Relaxed point defects in CaAgP (P-62m)

Each is one defect in a periodic cell, named by the atoms that it adds and removes. Nearby atoms may have rearranged, and its site needn't be the most stable one. Unless it was free, the lattice is the bulk crystal's, which may come from another functional.

Ca in place of one P atom (Ag18Ca19P17, charge +1), relaxed in r2SCAN:
54
Lattice="3.5155 -6.089 8.3681 -7.031 0 8.3681 -3.5155 -6.089 -8.3681" pbc="T T T"
P -3.497 -6.121 -4.353
Ag -2.662 -7.565 -2.209
Ag -5.244 -6.091 -2.182
Ag -2.649 -4.594 -2.181
Ca -0.068 -12.06 0.043
Ca -1.66 -9.3 0.013
Ca -5.008 -8.609 -0.012
Ca -7.421 -6.157 -0.021
P -3.496 -6.123 -0.037
Ca -0.588 -6.056 -0.013
Ca -4.97 -3.568 -0.009
Ca -1.504 -2.744 -0.023
P -3.568 -10.124 2.102
P -6.985 -8.144 2.1
P 0.005 -8.06 2.101
Ag -5.254 -6.084 2.127
Ag -2.65 -4.581 2.125
P -7.03 -4.053 2.074
P -0.001 -4.11 2.096
P -3.521 -2.026 2.076
Ag -1.874 -12.162 2.203
Ag 0.926 -10.547 2.203
Ag -2.671 -7.549 2.178
Ca -1.467 -9.637 4.146
Ca -7.625 -6.103 4.142
Ca -1.444 -2.539 4.14
Ca -4.961 -8.576 4.185
P -3.512 -6.096 4.225
Ca -0.639 -6.075 4.185
Ca -4.96 -3.591 4.197
Ag -6.117 -10.591 6.197
Ag 1.686 -6.085 6.196
P -7.044 -4.123 6.234
P -3.452 -2.049 6.232
P -3.518 -10.146 6.274
P -7.043 -8.097 6.268
P -0.001 -8.114 6.273
Ag -2.628 -7.624 6.319
Ag -5.282 -6.101 6.288
Ag -2.621 -4.565 6.287
P -0.014 -4.037 6.269
Ag -6.104 -1.603 6.33
Ca -4.999 -8.622 8.371
P -3.485 -6.143 8.385
Ca -0.581 -6.067 8.372
Ca -4.98 -3.546 8.351
Ag -2.628 -7.624 10.438
Ag -5.262 -6.085 10.443
Ag -2.645 -4.577 10.444
Ag -6.077 -1.647 10.444
Ca -4.932 -8.569 12.59
Ca -0.656 -6.097 12.59
Ca -4.956 -3.596 12.574
P -3.503 -6.106 12.66

Ca in place of one P atom (Ag18Ca19P17, charge +3), relaxed in r2SCAN:
54
Lattice="3.5155 -6.089 8.3681 -7.031 0 8.3681 -3.5155 -6.089 -8.3681" pbc="T T T"
Ag -2.594 -7.685 -6.11
P -3.512 -6.099 -4.266
Ag -5.261 -6.076 -2.206
Ag -2.655 -4.57 -2.202
Ag -2.66 -7.571 -2.145
Ca -1.599 -9.418 0.004
Ca -4.97 -8.61 -0.011
Ca -7.249 -6.057 -0.007
P -3.533 -6.065 -0.04
Ca -0.609 -6.082 -0.012
Ca -4.996 -3.515 -0.006
Ca -1.676 -2.832 -0.009
P -3.533 -10.138 2.093
P -7.046 -8.105 2.081
P -0.002 -8.098 2.087
Ag -2.664 -7.56 2.131
P -7.038 -4.04 2.087
P -0.006 -4.04 2.082
P -3.527 -2.013 2.089
Ag -5.249 -6.085 2.172
Ag -2.652 -4.585 2.167
Ag -9.624 -4.531 2.181
Ag -1.806 -0.018 2.173
Ca -1.479 -9.615 4.152
Ca -4.971 -8.58 4.166
Ca -7.61 -6.076 4.194
P -3.497 -6.12 4.215
Ca -0.63 -6.072 4.166
Ca -4.944 -3.612 4.178
Ca -1.48 -2.54 4.191
Ag -6.115 -1.58 6.095
Ag -6.119 -10.624 6.205
Ag 1.716 -6.099 6.208
P -3.534 -10.127 6.273
P -7.036 -8.111 6.271
P -0.011 -8.09 6.27
Ag -2.635 -7.614 6.306
Ag -5.278 -6.1 6.303
Ag -2.626 -4.569 6.302
P -0.007 -4.051 6.268
P -7.037 -4.04 6.271
P -3.528 -2.015 6.275
Ca -4.994 -8.606 8.371
P -3.489 -6.134 8.385
Ca -0.593 -6.062 8.371
Ca -4.955 -3.599 8.365
Ca -6.95 -0.121 8.375
Ag -2.632 -7.616 10.449
Ag -5.282 -6.085 10.418
Ag -2.636 -4.558 10.42
Ca -4.973 -8.566 12.552
P -3.521 -6.075 12.597
Ca -0.637 -6.066 12.551
Ca -4.96 -3.589 12.585

Ca in place of one P atom (Ag18Ca19P17, charge -1), relaxed in r2SCAN:
54
Lattice="3.5155 -6.089 8.3681 -7.031 0 8.3681 -3.5155 -6.089 -8.3681" pbc="T T T"
Ag -5.33 -6.135 -6.106
Ag -2.59 -4.562 -6.128
P -3.533 -6.081 -4.153
Ag -2.667 -7.575 -2.208
Ag -5.305 -6.081 -2.132
Ag -2.653 -4.552 -2.127
Ca -0.178 -11.938 0.041
Ca -1.69 -9.256 0.009
Ca -5.022 -8.61 -0.007
Ca -7.586 -6.17 0.003
P -3.486 -6.155 0.018
Ca -0.59 -6.049 -0.004
Ca -4.974 -3.597 -0.006
Ca -1.431 -2.641 0.001
P -3.535 -10.149 2.11
P -6.987 -8.151 2.115
P -0.008 -8.107 2.116
Ag -5.289 -6.085 2.11
Ag -2.657 -4.564 2.121
P -7.033 -4.051 2.086
P -0.013 -4.124 2.118
P -3.533 -2.032 2.087
Ag -2.679 -7.555 2.189
Ca -1.471 -9.658 4.175
Ca -4.965 -8.588 4.181
Ca -7.659 -6.111 4.165
P -3.529 -6.087 4.215
Ca -0.644 -6.086 4.182
Ca -4.977 -3.595 4.227
Ca -1.433 -2.527 4.17
Ag 1.757 -6.133 6.146
Ag -6.14 -10.684 6.164
P -7.044 -4.115 6.243
P -3.485 -2.058 6.245
P -3.539 -10.142 6.282
P -7.049 -8.12 6.256
P -0.016 -8.108 6.282
Ag -2.634 -7.637 6.289
Ag -5.292 -6.118 6.298
Ag -2.622 -4.575 6.3
P -0.001 -4.057 6.262
Ag -6.16 -1.542 6.363
P -3.487 -6.157 8.34
Ca -5.024 -8.652 8.37
Ca -0.563 -6.07 8.368
Ca -5.005 -3.542 8.369
Ag -6.138 -1.568 10.341
Ag -2.63 -7.638 10.413
Ag -5.295 -6.11 10.447
Ag -2.627 -4.569 10.446
P -3.524 -6.097 12.439
Ca -4.971 -3.596 12.529
Ca -4.926 -8.575 12.571
Ca -0.683 -6.11 12.58

Ca in place of one P atom (Ag18Ca19P17, charge -3), loosely relaxed in r2SCAN:
54
Lattice="3.5155 -6.089 8.3681 -7.031 0 8.3681 -3.5155 -6.089 -8.3681" pbc="T T T"
Ca -3.55 -5.994 -7.929
P -3.497 -6.124 -4.783
Ag -2.679 -7.532 -2.288
Ag -5.201 -6.095 -2.203
Ag -2.663 -4.627 -2.205
Ca -1.576 -9.46 -0.068
Ca -4.978 -8.6 -0.043
Ca -7.487 -6.104 -0.029
P -3.499 -6.122 0.012
Ca -0.616 -6.07 -0.043
Ca -4.959 -3.598 -0.017
Ca -1.511 -2.641 -0.024
P -3.596 -10.103 2.102
P -6.945 -8.188 2.113
P 0.001 -8.027 2.096
Ag -2.648 -7.594 2.127
Ag -5.246 -6.098 2.134
Ag -2.642 -4.595 2.134
P 0.019 -4.168 2.112
P -6.934 -4.013 2.103
P -3.612 -2.094 2.108
Ca -1.419 -9.721 4.096
Ca -7.698 -6.082 4.074
Ca -1.425 -2.46 4.069
Ca -4.963 -8.593 4.217
P -3.508 -6.106 4.214
Ca -0.625 -6.091 4.215
Ca -4.981 -3.567 4.242
P -3.457 -10.137 6.223
P -0.039 -8.164 6.23
P -7.059 -8.069 6.21
Ag -2.614 -7.65 6.244
P -7.06 -4.091 6.23
P -0.029 -4.01 6.207
P -3.47 -2.021 6.222
Ag -5.314 -6.099 6.259
Ag -2.609 -4.537 6.251
Ag -6.135 -10.638 6.465
Ag 1.728 -6.094 6.481
Ag -6.175 -1.476 6.487
Ca -4.971 -8.614 8.329
P -3.502 -6.116 8.303
Ca -0.61 -6.08 8.327
Ca -4.97 -3.566 8.304
Ag -2.657 -7.579 10.443
Ag -5.966 -1.841 10.432
Ag -5.245 -6.106 10.457
Ag 1.345 -6.099 10.549
Ag -2.638 -4.601 10.46
Ag -5.941 -10.301 10.584
P -3.494 -6.097 12.622
Ca -4.916 -3.668 12.618
Ca -4.904 -8.48 12.676
Ca -0.734 -6.08 12.669

Ca in place of one P atom (Ag18Ca19P17, charge +2, atomic moments summing to 0.4 μB), relaxed in r2SCAN:
54
Lattice="3.5155 -6.089 8.3681 -7.031 0 8.3681 -3.5155 -6.089 -8.3681" pbc="T T T"
Ca -3.523 -6.079 -8.318
P -3.506 -6.108 -4.318
Ag -2.661 -7.565 -2.183
Ag -5.253 -6.083 -2.191
Ag -2.652 -4.582 -2.192
Ca -1.629 -9.35 0.003
Ca -4.991 -8.61 -0.014
Ca -7.347 -6.116 -0.018
P -3.51 -6.097 -0.041
Ca -0.593 -6.075 -0.014
Ca -4.98 -3.547 -0.009
Ca -1.579 -2.786 -0.02
P -3.55 -10.131 2.097
P -7.011 -8.127 2.104
P 0.002 -8.079 2.102
Ag -5.251 -6.085 2.143
Ag -2.651 -4.584 2.143
P -0.004 -4.082 2.096
P -7.032 -4.049 2.073
P -3.522 -2.022 2.081
Ag -2.668 -7.554 2.154
Ca -1.478 -9.626 4.15
Ca -4.957 -8.581 4.178
Ca -7.615 -6.084 4.166
P -3.503 -6.109 4.218
Ca -0.635 -6.072 4.178
Ca -4.956 -3.606 4.183
Ca -1.458 -2.543 4.165
Ag -6.123 -10.612 6.208
Ag 1.708 -6.09 6.206
P -7.038 -4.088 6.245
P -3.487 -2.037 6.239
Ag -6.112 -1.591 6.205
P -3.526 -10.138 6.277
P -7.037 -8.101 6.258
P -0.004 -8.103 6.269
Ag -2.631 -7.618 6.315
Ag -5.277 -6.098 6.293
Ag -2.626 -4.567 6.293
P -0.012 -4.045 6.267
Ca -5.003 -8.611 8.369
P -3.489 -6.133 8.385
Ca -0.587 -6.063 8.368
Ca -4.979 -3.55 8.358
Ag -2.629 -7.622 10.436
Ag -5.271 -6.084 10.43
Ag -2.642 -4.566 10.429
Ag -6.101 -10.572 10.567
Ag 1.659 -6.089 10.567
Ag -6.086 -1.636 10.564
Ca -4.945 -8.567 12.571
P -3.512 -6.089 12.626
Ca -0.652 -6.077 12.571
Ca -4.959 -3.599 12.586

Ca in place of one P atom (Ag18Ca19P17, charge -2, atomic moments summing to 0.4 μB), relaxed in r2SCAN:
54
Lattice="3.5155 -6.089 8.3681 -7.031 0 8.3681 -3.5155 -6.089 -8.3681" pbc="T T T"
P -3.505 -6.108 -4.449
Ag -2.671 -7.549 -2.271
Ag -5.241 -6.085 -2.189
Ag -2.655 -4.594 -2.186
Ca -1.602 -9.403 -0.071
Ca -4.984 -8.606 -0.043
Ca -7.529 -6.134 -0.018
P -3.49 -6.127 -0.016
Ca -0.6 -6.067 -0.041
Ca -4.961 -3.594 -0.018
Ca -1.465 -2.644 -0.022
Ca -0.089 -12.038 0.37
P -3.568 -10.11 2.102
P -6.948 -8.167 2.104
P -0.005 -8.053 2.095
Ag -2.651 -7.583 2.126
Ag -5.251 -6.093 2.114
Ag -2.643 -4.589 2.118
P 0.004 -4.151 2.109
P -6.961 -4.024 2.097
P -3.578 -2.071 2.088
Ca -1.447 -9.661 4.127
Ca -7.653 -6.101 4.106
Ca -1.441 -2.507 4.107
Ca -4.965 -8.597 4.199
P -3.505 -6.108 4.194
Ca -0.618 -6.095 4.198
Ca -4.96 -3.575 4.231
P -3.495 -10.142 6.245
P -7.044 -8.083 6.222
P -7.048 -4.1 6.221
P -0.02 -4.03 6.213
P -3.473 -2.034 6.23
P -0.019 -8.135 6.254
Ag -2.62 -7.642 6.272
Ag -5.292 -6.105 6.272
Ag -2.612 -4.558 6.27
Ag -6.16 -10.678 6.359
Ag 1.783 -6.096 6.352
Ag -6.17 -1.496 6.461
Ca -4.999 -8.639 8.345
P -3.49 -6.131 8.298
Ca -0.564 -6.068 8.34
Ca -4.977 -3.559 8.334
Ag -2.639 -7.601 10.41
Ag -5.267 -6.108 10.444
Ag -2.621 -4.582 10.443
Ag -6.016 -1.75 10.429
Ag -5.986 -10.396 10.636
Ag 1.443 -6.102 10.641
P -3.515 -6.082 12.474
Ca -4.899 -8.483 12.635
Ca -0.751 -6.097 12.639
Ca -4.925 -3.637 12.581

Ag in place of one P atom (Ag19Ca18P17, charge -2), relaxed in r2SCAN:
54
Lattice="3.5155 -6.089 8.3681 -7.031 0 8.3681 -3.5155 -6.089 -8.3681" pbc="T T T"
Ag -5.236 -6.09 -6.237
Ag -2.67 -4.61 -6.237
P -3.522 -6.096 -4.089
Ag -2.646 -7.613 -2.094
Ag -5.311 -6.075 -2.099
Ag -2.645 -4.536 -2.095
Ca -1.486 -9.615 0.008
Ca -4.991 -8.586 0
Ca -7.666 -6.15 0.003
P -3.519 -6.094 0.03
Ca -0.628 -6.079 0
Ca -4.969 -3.565 0.004
Ca -1.418 -2.526 0.002
P -3.547 -10.134 2.11
P -7.007 -8.131 2.122
P -0.012 -8.093 2.115
Ag -2.646 -7.611 2.095
Ag -5.302 -6.083 2.104
Ag -2.641 -4.546 2.108
P -7.059 -4.053 2.078
P -0.017 -4.097 2.111
P -3.524 -2.01 2.093
Ca -1.463 -9.666 4.175
Ca -4.976 -8.589 4.189
Ca -7.687 -6.091 4.182
P -3.519 -6.098 4.188
Ca -0.633 -6.076 4.188
Ca -4.978 -3.58 4.205
Ca -1.436 -2.489 4.181
Ag -6.189 -10.695 6.248
P -3.494 -2.036 6.242
P -3.549 -10.137 6.288
P -7.043 -8.093 6.257
P -0.009 -8.093 6.273
Ag -2.64 -7.622 6.278
Ag -5.299 -6.09 6.281
Ag 1.796 -6.083 6.25
Ag -2.639 -4.553 6.281
P -7.052 -4.091 6.252
P -0.032 -4.048 6.265
Ag -6.15 -1.546 6.286
P -3.498 -6.136 8.334
Ca -5.04 -8.628 8.367
Ca -0.57 -6.063 8.367
Ca -5.006 -3.514 8.366
Ag -7.021 -0.029 8.366
Ag -2.64 -7.625 10.42
Ag -6.144 -1.554 10.418
Ag -5.3 -6.091 10.453
Ag -2.639 -4.555 10.454
P -3.511 -6.113 12.446
Ca -4.965 -8.58 12.548
Ca -0.649 -6.083 12.549
Ca -4.974 -3.592 12.558

Ag in place of one P atom (Ag19Ca18P17, charge -4), relaxed in r2SCAN:
54
Lattice="3.5155 -6.089 8.3681 -7.031 0 8.3681 -3.5155 -6.089 -8.3681" pbc="T T T"
P -3.484 -6.135 -4.148
Ag -2.625 -7.626 -2.119
Ag -5.265 -6.096 -2.114
Ag -2.632 -4.575 -2.113
Ca -1.426 -9.693 -0.002
Ca -4.983 -8.592 -0.004
Ca -7.657 -6.082 0.001
P -3.497 -6.12 0.027
Ca -0.611 -6.07 -0.001
Ca -4.955 -3.591 0.003
Ca -1.443 -2.5 -0.001
P -3.559 -10.129 2.101
P -6.995 -8.129 2.119
P 0.004 -8.071 2.117
Ag -2.625 -7.632 2.092
Ag -5.273 -6.094 2.11
Ag -2.633 -4.568 2.11
P -0.008 -4.094 2.118
P -6.984 -4.04 2.127
P -3.556 -2.058 2.133
Ca -1.431 -9.722 4.13
Ca -4.96 -8.589 4.194
Ca -7.679 -6.075 4.153
P -3.506 -6.103 4.19
Ca -0.627 -6.07 4.194
Ca -4.974 -3.57 4.221
Ca -1.434 -2.479 4.153
P -3.467 -10.134 6.237
P -0.035 -8.154 6.225
P -7.023 -8.071 6.244
P -7.054 -4.08 6.246
P -3.485 -2.019 6.247
Ag -6.134 -10.62 6.347
Ag -2.626 -7.629 6.271
Ag -5.299 -6.074 6.291
Ag -2.639 -4.536 6.288
P -0.045 -4.039 6.253
Ag -6.167 -1.492 6.27
Ag 1.713 -6.088 6.356
P -3.509 -6.102 8.321
Ca -5.007 -8.662 8.365
Ca -0.553 -6.089 8.359
Ca -5.032 -3.473 8.366
Ag -7.02 -0.009 8.367
Ag -6.122 -10.616 10.393
Ag -2.638 -7.608 10.428
Ag 1.702 -6.098 10.378
Ag -2.636 -4.556 10.446
Ag -6.158 -1.513 10.433
Ag -5.282 -6.084 10.45
P -3.492 -6.113 12.48
Ca -4.953 -8.556 12.563
Ca -0.652 -6.063 12.564
Ca -4.956 -3.609 12.573

Ag in place of one P atom (Ag19Ca18P17, charge +1, atomic moments summing to 0.4 μB), relaxed in r2SCAN:
54
Lattice="3.5155 -6.089 8.3681 -7.031 0 8.3681 -3.5155 -6.089 -8.3681" pbc="T T T"
Ag -5.28 -6.092 -6.219
Ag -2.627 -4.561 -6.219
P -3.505 -6.109 -4.242
Ag -2.644 -7.597 -2.108
Ag -5.279 -6.083 -2.119
Ag -2.638 -4.558 -2.118
Ca -1.522 -9.551 0.017
Ca -4.971 -8.598 -0.007
Ca -7.56 -6.109 -0.009
P -3.509 -6.1 -0.029
Ca -0.614 -6.075 -0.007
Ca -4.976 -3.563 -0.005
Ca -1.471 -2.599 -0.01
P -3.542 -10.14 2.097
P -7.02 -8.116 2.094
P 0.005 -8.09 2.095
Ag -2.651 -7.583 2.113
Ag -5.282 -6.085 2.101
Ag -2.635 -4.556 2.099
P -7.046 -4.055 2.081
P -0.008 -4.067 2.092
P -3.511 -2.013 2.083
Ca -1.469 -9.638 4.167
Ca -4.961 -8.587 4.174
Ca -7.634 -6.082 4.181
P -3.505 -6.107 4.188
Ca -0.629 -6.076 4.174
Ca -4.961 -3.591 4.186
Ca -1.454 -2.523 4.18
Ag -6.14 -10.65 6.209
Ag 1.748 -6.095 6.207
Ag -6.132 -1.552 6.241
P -3.536 -10.14 6.275
P -7.032 -8.11 6.267
P 0.002 -8.095 6.273
Ag -2.635 -7.613 6.306
Ag -5.28 -6.098 6.282
Ag -2.625 -4.565 6.283
P -7.041 -4.079 6.255
P -0.007 -4.055 6.268
P -3.492 -2.03 6.256
Ca -4.99 -8.612 8.371
P -3.497 -6.119 8.382
Ca -0.591 -6.065 8.372
Ca -4.984 -3.552 8.361
Ag -2.63 -7.62 10.442
Ag -5.278 -6.085 10.439
Ag -2.636 -4.561 10.439
Ag -6.13 -1.556 10.495
Ca -4.963 -8.592 12.555
P -3.507 -6.1 12.59
Ca -0.622 -6.079 12.555
Ca -4.972 -3.576 12.562
Ag -3.516 -6.087 16.731

Ag in place of one P atom (Ag19Ca18P17, charge -3, atomic moments summing to 0.5 μB), relaxed in r2SCAN:
54
Lattice="3.5155 -6.089 8.3681 -7.031 0 8.3681 -3.5155 -6.089 -8.3681" pbc="T T T"
P -3.498 -6.118 -4.116
Ag -2.63 -7.62 -2.105
Ag -5.284 -6.086 -2.105
Ag -2.633 -4.554 -2.103
Ca -1.449 -9.659 0.001
Ca -4.979 -8.59 -0.004
Ca -7.67 -6.104 0
P -3.505 -6.105 0.027
Ca -0.617 -6.081 -0.002
Ca -4.96 -3.576 0.001
Ca -1.431 -2.495 -0.001
Ag 0.877 -10.657 2.085
P -3.547 -10.129 2.105
P -6.997 -8.126 2.118
P 0.001 -8.082 2.115
Ag -2.63 -7.621 2.089
Ag -5.284 -6.087 2.103
Ag -2.633 -4.556 2.106
P -0.008 -4.093 2.105
P -7.018 -4.046 2.103
P -3.534 -2.033 2.114
Ca -1.441 -9.693 4.154
Ca -4.962 -8.589 4.188
Ca -7.679 -6.075 4.17
P -3.509 -6.1 4.187
Ca -0.627 -6.071 4.187
Ca -4.974 -3.576 4.211
Ca -1.432 -2.484 4.168
P -7.028 -8.081 6.247
P -0.017 -8.122 6.244
P -3.486 -2.025 6.246
Ag -6.162 -10.653 6.287
P -3.503 -10.135 6.254
Ag -2.627 -7.625 6.273
Ag -5.293 -6.082 6.288
Ag 1.76 -6.079 6.287
Ag -2.633 -4.545 6.287
P -7.048 -4.082 6.258
P -0.033 -4.043 6.256
Ag -6.157 -1.514 6.271
P -3.496 -6.12 8.325
Ca -5.018 -8.661 8.363
Ca -0.538 -6.079 8.361
Ca -5.009 -3.489 8.365
Ag -7.021 -0.016 8.364
Ag -2.633 -7.617 10.418
Ag -5.286 -6.089 10.446
Ag -2.629 -4.554 10.443
Ag -6.149 -1.528 10.43
Ag 1.757 -6.088 10.451
P -3.496 -6.114 12.455
Ca -4.951 -8.571 12.552
Ca -0.646 -6.072 12.553
Ca -4.96 -3.6 12.56

Ag in place of one P atom (Ag37Ca36P35, charge +2), relaxed in r2SCAN:
108
Lattice="-14.062 0 0 -7.031 12.1781 0 -3.5155 6.089 -12.5522" pbc="T T T"
Ca -11.988 8.615 -12.551
Ca -5.027 8.705 -12.551
Ca -21.567 18.265 -12.551
Ag -9.653 7.619 -10.461
P -14.067 8.122 -10.462
P -7.021 8.109 -10.457
P -17.572 10.13 -10.458
P -10.551 10.138 -10.459
Ag -13.184 10.649 -10.465
Ag -15.838 12.171 -10.461
Ag -8.802 12.165 -10.463
Ag -20.198 13.702 -10.463
P -17.569 14.211 -10.459
P -10.53 14.216 -10.458
P -21.108 16.224 -10.459
P -14.063 16.24 -10.463
Ag -16.691 16.742 -10.466
Ag -12.301 6.083 -10.429
Ag -5.277 6.073 -10.383
Ag -16.682 7.603 -10.382
Ag -6.153 10.659 -10.427
Ag -13.18 13.694 -10.429
Ag -23.724 16.74 -10.374
Ca -14.656 6.086 -8.352
P -10.551 6.089 -8.37
Ca -7.665 6.084 -8.354
P -3.519 6.088 -8.36
Ca -11.993 8.609 -8.363
Ca -4.97 8.609 -8.355
Ca -15.499 9.681 -8.353
Ca -8.487 9.658 -8.359
Ca -18.184 12.179 -8.359
P -14.061 12.181 -8.368
Ca -11.165 12.165 -8.367
Ca -15.519 14.69 -8.363
Ca -12.006 15.735 -8.353
Ca -19.016 15.75 -8.367
P -7.027 12.168 -8.346
Ca -8.469 14.668 -8.349
P -14.06 4.05 -6.277
P -7.037 4.052 -6.279
Ag -9.664 4.562 -6.277
Ag -2.63 4.556 -6.277
Ag -12.316 6.088 -6.273
Ag -5.299 6.075 -6.265
Ag -16.676 7.621 -6.267
Ag -9.661 7.616 -6.276
P -14.055 8.123 -6.279
P -7.027 8.114 -6.273
P -17.575 10.139 -6.273
P -10.552 10.141 -6.272
Ag -6.145 10.645 -6.275
Ag -13.179 10.651 -6.277
Ag -15.831 12.177 -6.275
Ag -8.814 12.165 -6.285
Ag -20.192 13.71 -6.284
Ag -13.177 13.705 -6.272
P -17.571 14.212 -6.272
P -10.542 14.204 -6.277
Ca -8.478 2.52 -4.186
Ca -1.455 2.521 -4.195
Ca -11.983 3.592 -4.197
Ca -4.972 3.569 -4.191
Ca -14.669 6.09 -4.191
P -10.546 6.092 -4.184
Ca -7.65 6.076 -4.183
P -3.511 6.077 -4.206
Ca -12.003 8.602 -4.187
Ca -4.952 8.578 -4.201
Ca -8.49 9.647 -4.197
Ca -15.501 9.662 -4.184
Ca -18.172 12.175 -4.198
P -14.066 12.178 -4.182
Ca -11.18 12.173 -4.196
P -7.035 12.181 -4.192
Ag -13.168 1.515 -2.168
Ag -20.208 10.651 -2.18
Ag -8.792 12.163 -2.167
Ag -6.137 1.53 -2.089
P -10.552 2.033 -2.089
P -3.506 2.02 -2.093
P -14.057 4.041 -2.093
P -7.036 4.049 -2.092
Ag -9.668 4.56 -2.089
Ag -2.637 4.569 -2.124
Ag -12.322 6.083 -2.09
Ag -5.287 6.075 -2.089
Ag -16.683 7.612 -2.089
Ag -9.664 7.605 -2.12
P -14.053 8.122 -2.092
P -7.014 8.127 -2.092
P -17.592 10.135 -2.091
P -10.547 10.152 -2.088
Ag -13.176 10.653 -2.088
Ag -15.817 12.172 -2.12
Ca -11.993 3.574 0.001
Ca -4.979 3.576 0.001
Ca -14.67 6.1 0.001
P -10.538 6.101 0
Ca -7.644 6.069 0.001
P -3.502 6.063 0
Ca -12.013 8.598 0.001
Ca -4.957 8.585 0.001
Ca -8.549 9.545 0.001
Ca -15.498 9.652 0.001
P -14.075 12.176 0
Ca -11.155 12.174 0.001
Ag -7.028 12.172 0.001
